Relaxed structures: Fm-3m KBr(100) on Fd-3m Si(100)

5 cells of KBr(100) on 8 of Si(100), with [031] along [001]; the film is strained by +5.0% and +5.0% in the plane and −1.2% along its normal. The learned potential PET-MAD placed the film on the substrate, for up to three pairs of terminations. DFT then relaxed up to 6 Å on each side of the interface, with the rest of the substrate held and the rest of the film rigid, and the same atoms of each slab alone.

The interface (30 Br, 16 H, 30 K and 136 Si atoms), relaxed in r2SCAN+rVV10:
212
Lattice="7.6806 7.6806 0 -7.6806 7.6806 0 0 0 56" pbc="T T F"
H -1.917 5.5 6.823
H 1.923 5.5 6.823
H -5.758 9.34 6.823
H -1.918 9.34 6.823
H 1.923 9.34 6.823
H 5.763 9.34 6.823
H -1.917 13.18 6.823
H 1.923 13.18 6.823
H -1.926 3.691 7.973
H 1.915 3.691 7.973
H -5.766 7.531 7.973
H -1.926 7.531 7.973
H 1.915 7.531 7.973
H 5.755 7.531 7.973
H -1.926 11.371 7.973
H 1.915 11.371 7.973
Si -1.92 2.223 8.197
Si 1.92 2.223 8.197
Si -5.761 6.063 8.197
Si -1.92 6.063 8.197
Si 1.92 6.063 8.197
Si 5.76 6.063 8.197
Si -1.92 9.904 8.197
Si 1.92 9.904 8.197
Si -0.001 1.895 9.488
Si -3.842 5.736 9.488
Si -0.001 5.736 9.488
Si 3.839 5.736 9.488
Si -3.842 9.576 9.488
Si -0.001 9.576 9.488
Si 3.839 9.576 9.488
Si -0.001 13.416 9.488
Si 0 3.818 10.844
Si -3.84 7.658 10.844
Si 0 7.658 10.844
Si 3.84 7.658 10.844
Si -3.84 11.499 10.844
Si 0 11.499 10.844
Si 3.84 11.498 10.844
Si 0 15.339 10.844
Si -1.92 3.842 12.2
Si 1.92 3.842 12.2
Si -5.761 7.683 12.2
Si -1.921 7.683 12.2
Si 1.92 7.683 12.2
Si 5.76 7.683 12.2
Si -1.92 11.523 12.2
Si 1.92 11.523 12.2
Si -1.92 1.92 13.555
Si 1.92 1.92 13.555
Si -5.76 5.76 13.555
Si -1.92 5.76 13.555
Si 1.92 5.76 13.555
Si 5.76 5.76 13.555
Si -1.92 9.601 13.555
Si 1.92 9.601 13.555
Si 0 1.92 14.913
Si -3.84 5.76 14.913
Si 0 5.76 14.913
Si 3.84 5.76 14.913
Si -3.84 9.601 14.913
Si 0 9.601 14.913
Si 3.84 9.601 14.913
Si 0 13.441 14.913
Si 0 0 16.27
Si -3.84 3.84 16.27
Si 0 3.84 16.27
Si 3.84 3.84 16.27
Si -3.84 7.681 16.27
Si 0 7.681 16.27
Si 3.84 7.681 16.27
Si 0 11.521 16.27
Si -1.92 3.84 17.628
Si 1.92 3.84 17.628
Si -5.76 7.681 17.628
Si -1.92 7.681 17.628
Si 1.92 7.681 17.628
Si 5.76 7.681 17.628
Si -1.92 11.521 17.628
Si 1.92 11.521 17.628
Si -1.92 1.92 18.986
Si 1.92 1.92 18.986
Si -5.76 5.76 18.986
Si -1.92 5.76 18.986
Si 1.92 5.76 18.986
Si 5.76 5.76 18.986
Si -1.92 9.601 18.986
Si 1.92 9.601 18.986
Si 0 1.92 20.344
Si -3.84 5.76 20.344
Si 0 5.76 20.344
Si 3.84 5.76 20.344
Si -3.84 9.601 20.344
Si 0 9.601 20.344
Si 3.84 9.601 20.344
Si 0 13.441 20.344
Si 0 0 21.701
Si -3.84 3.84 21.701
Si 0 3.84 21.701
Si 3.84 3.84 21.701
Si -3.84 7.681 21.701
Si 0 7.681 21.701
Si 3.84 7.681 21.701
Si 0 11.521 21.701
Si -1.92 3.84 23.059
Si 1.92 3.84 23.059
Si -5.76 7.681 23.059
Si -1.92 7.681 23.059
Si 1.92 7.681 23.059
Si 5.76 7.681 23.059
Si -1.92 11.521 23.059
Si 1.92 11.521 23.059
Si -1.92 1.92 24.417
Si 1.92 1.92 24.417
Si -5.76 5.76 24.417
Si -1.92 5.76 24.417
Si 1.92 5.76 24.417
Si 5.76 5.76 24.417
Si -1.92 9.601 24.417
Si 1.92 9.601 24.417
Si 3.849 5.729 25.72
Si -3.833 5.767 25.711
Si -3.844 9.597 25.716
Si 3.835 9.584 25.713
Si -0.006 1.931 25.839
Si 0 5.775 25.847
Si -0.002 13.432 25.848
Si -0.006 9.596 25.852
Si -3.843 7.678 27.039
Si 3.786 7.656 27.02
Si 3.843 11.516 27.011
Si -3.86 11.499 27.058
Si 0.03 3.851 27.245
Si -7.675 7.681 27.235
Si 0.002 7.691 27.282
Si -0.022 11.515 27.274
Si 2.024 3.852 28.529
Si -1.985 3.963 28.505
Si -2.037 7.643 28.526
Si 5.66 7.651 28.479
Si -5.694 7.818 28.544
Si 2.011 11.457 28.511
Si 2.022 7.662 28.551
Si -2.037 11.498 28.584
Si 4.77 9.657 29.234
Si -4.801 5.796 29.279
Si 4.813 5.77 29.628
Si -2.872 9.549 29.655
Si -2.544 5.787 29.891
Si 2.443 5.759 29.877
Si 2.539 9.588 29.867
Si -5.25 9.669 29.953
Br 5.851 5.907 31.871
Br -2.271 9.348 32.011
K -6.401 7.658 32.515
K 0.56 10.573 32.636
K 2.614 4.34 32.818
K 4.312 9.278 32.903
Br -0.344 2.809 33.043
K -1.376 5.946 32.952
Br -4.678 4.855 33.059
Br 1.518 7.514 33.217
Br -6.295 7.606 36.047
Br -0.169 10.703 36.047
Br 3.02 4.404 36.11
K 6.008 6.038 36.141
K -3.166 9.085 36.147
K -0.161 2.946 36.183
Br -1.669 6.086 36.201
Br 4.479 9.071 36.177
K 2.94 12.23 36.182
K 1.411 7.58 36.261
Br -0.129 2.966 39.397
K 2.943 4.502 39.397
K -1.665 6.038 39.397
Br 6.016 6.038 39.397
K -6.273 7.574 39.397
Br 1.407 7.574 39.397
Br -3.201 9.11 39.397
K 4.479 9.11 39.397
K -0.129 10.646 39.397
Br 2.943 12.182 39.397
K -0.129 2.966 42.63
Br 2.943 4.502 42.63
Br -1.665 6.038 42.63
K 6.016 6.038 42.63
Br -6.273 7.574 42.63
K 1.407 7.574 42.63
K -3.201 9.11 42.63
Br 4.479 9.11 42.63
Br -0.129 10.646 42.63
K 2.943 12.182 42.63
Br -0.136 2.964 45.866
K 2.956 4.511 45.882
K -1.653 6.047 45.882
Br 6.009 6.037 45.866
K -6.261 7.583 45.882
Br 1.4 7.573 45.866
Br -3.208 9.109 45.866
K 4.492 9.119 45.882
K -0.117 10.655 45.882
Br 2.936 12.181 45.866
K -0.128 2.966 49.089
Br 2.944 4.5 49.117
Br -1.665 6.037 49.117
K 6.017 6.038 49.089
Br -6.273 7.573 49.117
K 1.408 7.574 49.089
K -3.2 9.11 49.089
Br 4.48 9.109 49.117
Br -0.129 10.645 49.117
K 2.944 12.183 49.089

The strained slab of Fm-3m KBr(100) alone (30 Br and 30 K atoms), relaxed in r2SCAN+rVV10:
60
Lattice="7.6806 7.6806 0 -7.6806 7.6806 0 0 0 30.24" pbc="T T F"
Br -0.125 2.964 7.01
K 2.93 4.479 7.049
K -1.677 6.035 7.039
Br 6.007 6.035 7.008
K -6.292 7.571 7.045
Br 1.393 7.567 7.014
Br -3.215 9.099 7.016
K 4.456 9.098 7.046
Br 2.925 12.166 7.007
K -0.127 10.644 7.05
K -0.137 2.949 10.245
K 1.399 7.556 10.247
K -3.211 9.092 10.248
K 2.936 12.166 10.245
Br 2.935 4.486 10.27
Br -1.679 6.026 10.267
K 6.007 6.024 10.251
Br -6.284 7.562 10.271
Br 4.471 9.099 10.268
Br -0.138 10.638 10.271
Br -0.14 2.948 13.513
K 2.932 4.484 13.513
K -1.676 6.02 13.513
Br 6.004 6.02 13.513
K -6.285 7.556 13.513
Br 1.396 7.556 13.513
Br -3.212 9.092 13.513
K 4.468 9.092 13.513
K -0.14 10.628 13.513
Br 2.932 12.164 13.513
K -0.14 2.948 16.746
Br 2.932 4.484 16.746
Br -1.676 6.02 16.746
K 6.004 6.02 16.746
Br -6.285 7.556 16.746
K 1.396 7.556 16.746
K -3.212 9.092 16.746
Br 4.468 9.092 16.746
Br -0.14 10.628 16.746
K 2.932 12.164 16.746
Br -0.147 2.946 19.982
K 2.944 4.492 19.997
K -1.664 6.029 19.997
Br 5.997 6.018 19.982
K -6.272 7.565 19.997
Br 1.389 7.554 19.982
Br -3.219 9.091 19.982
K 4.481 9.101 19.997
K -0.128 10.637 19.997
Br 2.925 12.163 19.982
K -0.139 2.948 23.205
Br 2.932 4.482 23.233
Br -1.676 6.018 23.233
K 6.005 6.02 23.205
Br -6.284 7.555 23.233
K 1.397 7.556 23.205
K -3.211 9.092 23.205
Br 4.468 9.091 23.233
Br -0.14 10.627 23.233
K 2.933 12.164 23.205
